Relaxed crystal structures

Na3Zn2IrO6 (C2/m), relaxed in r2SCAN:
{"group": "C2/m", "cell": {"a": 5.348, "b": 9.279, "c": 5.546, "beta": 109.09}, "sites": [["Na", "2a", 0, 0, 0], ["Na", "4g", 0, 0.3281, 0], ["Zn", "4h", 0, 0.1678, 0.5], ["Ir", "2d", 0, 0.5, 0.5], ["O", "4i", 0.2569, 0, 0.702], ["O", "8j", 0.2244, 0.3423, 0.706]]}

MnFe2IrO8 (Imm2), relaxed in r2SCAN:
{"group": "Imm2", "cell": {"a": 6.347, "b": 6.225, "c": 6.015}, "sites": [["Fe", "2a", 0, 0, 0], ["Mn", "2a", 0, 0, 0.5143], ["Fe", "2b", 0, 0.5, 0.7512], ["Ir", "2b", 0, 0.5, 0.2571], ["O", "4c", 0.3009, 0, 1.0021], ["O", "4c", 0.2991, 0, 0.5107], ["O", "4d", 0, 0.1948, 0.2667], ["O", "4d", 0, 0.2005, 0.7454]]}

Fe2IrTcO8 (Imm2), relaxed in r2SCAN:
{"group": "Imm2", "cell": {"a": 6.387, "b": 6.436, "c": 6.079}, "sites": [["Fe", "2a", 0, 0, 0], ["Tc", "2a", 0, 0, 0.5146], ["Fe", "2b", 0, 0.5, 0.7498], ["Ir", "2b", 0, 0.5, 0.264], ["O", "4c", 0.2953, 0, 1.0092], ["O", "4c", 0.3004, 0, 0.5178], ["O", "4d", 0, 0.1992, 0.2729], ["O", "4d", 0, 0.1983, 0.7531]]}

Fe2IrTcO8 (P2), relaxed in r2SCAN:
{"group": "P2", "cell": {"a": 4.452, "b": 5.551, "c": 5.001, "beta": 90.45}, "sites": [["Fe", "1a", 0, 0.165, 0], ["Tc", "1b", 0, 0.8493, 0.5], ["Fe", "1c", 0.5, 0.6677, 0], ["Ir", "1d", 0.5, 0.3495, 0.5], ["O", "2e", 0.2681, 0.3793, 0.1709], ["O", "2e", 0.2427, 0.1096, 0.663], ["O", "2e", 0.2601, 0.6137, 0.6594], ["O", "2e", 0.2256, 0.8812, 0.1753]]}

Fe2IrTcO8 (P-1), relaxed in r2SCAN:
{"group": "P-1", "cell": {"a": 5.481, "b": 4.531, "c": 5.456, "alpha": 89.45, "beta": 112.62, "gamma": 90.38}, "sites": [["Fe", "1a", 0, 0, 0], ["Tc", "1f", 0.5, 0, 0.5], ["Fe", "1e", 0.5, 0.5, 0], ["Ir", "1g", 0, 0.5, 0.5], ["O", "2i", 0.1447, 0.2983, 0.8475], ["O", "2i", 0.6564, 0.2932, 0.3495], ["O", "2i", 0.6438, 0.1946, 0.8373], ["O", "2i", 0.1614, 0.2062, 0.3561]]}

Fe2IrTcO8 (Cmm2), relaxed in r2SCAN:
{"group": "Cmm2", "cell": {"a": 6.396, "b": 6.451, "c": 6.063}, "sites": [["Fe", "2a", 0, 0, 0], ["Tc", "2a", 0, 0, 0.4884], ["Fe", "2b", 0, 0.5, 0.232], ["Ir", "2b", 0, 0.5, 0.7427], ["O", "4d", 0.2972, 0, 0.988], ["O", "4d", 0.2987, 0, 0.4948], ["O", "4e", 0, 0.1972, 0.2506], ["O", "4e", 0, 0.2012, 0.7293]]}

Fe2IrTcO8 (P2), relaxed in r2SCAN:
{"group": "P2", "cell": {"a": 4.493, "b": 5.596, "c": 4.947, "beta": 90.12}, "sites": [["Fe", "1a", 0, 0.18, 0], ["Tc", "1b", 0, 0.8547, 0.5], ["Ir", "1c", 0.5, 0.6487, 0], ["Fe", "1d", 0.5, 0.3238, 0.5], ["O", "2e", 0.2703, 0.3927, 0.1718], ["O", "2e", 0.2255, 0.1154, 0.6727], ["O", "2e", 0.2657, 0.632, 0.6637], ["O", "2e", 0.2349, 0.877, 0.1746]]}

MnFe2IrO8 (P2), relaxed in r2SCAN:
{"group": "P2", "cell": {"a": 4.411, "b": 5.492, "c": 4.867, "beta": 89.97}, "sites": [["Fe", "1a", 0, 0.18, 0], ["Mn", "1b", 0, 0.8742, 0.5], ["Ir", "1c", 0.5, 0.6697, 0], ["Fe", "1d", 0.5, 0.344, 0.5], ["O", "2e", 0.2653, 0.4083, 0.1662], ["O", "2e", 0.2212, 0.1271, 0.6739], ["O", "2e", 0.256, 0.6461, 0.6671], ["O", "2e", 0.2374, 0.9023, 0.1734]]}

Fe2IrTcO8 (P2), relaxed in HSE06:
{"group": "P2", "cell": {"a": 4.517, "b": 5.583, "c": 4.94, "beta": 90.13}, "sites": [["Fe", "1a", 0, 0.18, 0], ["Tc", "1b", 0, 0.8535, 0.5], ["Ir", "1c", 0.5, 0.6507, 0], ["Fe", "1d", 0.5, 0.3218, 0.5], ["O", "2e", 0.2743, 0.3957, 0.1695], ["O", "2e", 0.223, 0.1121, 0.6715], ["O", "2e", 0.2688, 0.6307, 0.6656], ["O", "2e", 0.2354, 0.874, 0.1741]]}

Fe2IrTcO8 (C2), relaxed in r2SCAN:
{"group": "C2", "cell": {"a": 9.323, "b": 5.737, "c": 4.711, "beta": 93.25}, "sites": [["Tc", "2a", 0, 0.28, 0], ["Ir", "2a", 0, 0.7331, 0], ["Fe", "4c", 0.233, 0, 0.5161], ["O", "4c", 0.1483, 0.2596, 0.3022], ["O", "4c", 0.1491, 0.741, 0.3102], ["O", "4c", 0.3893, -0.0085, 0.2031], ["O", "4c", 0.0907, 0.0041, 0.8215]]}
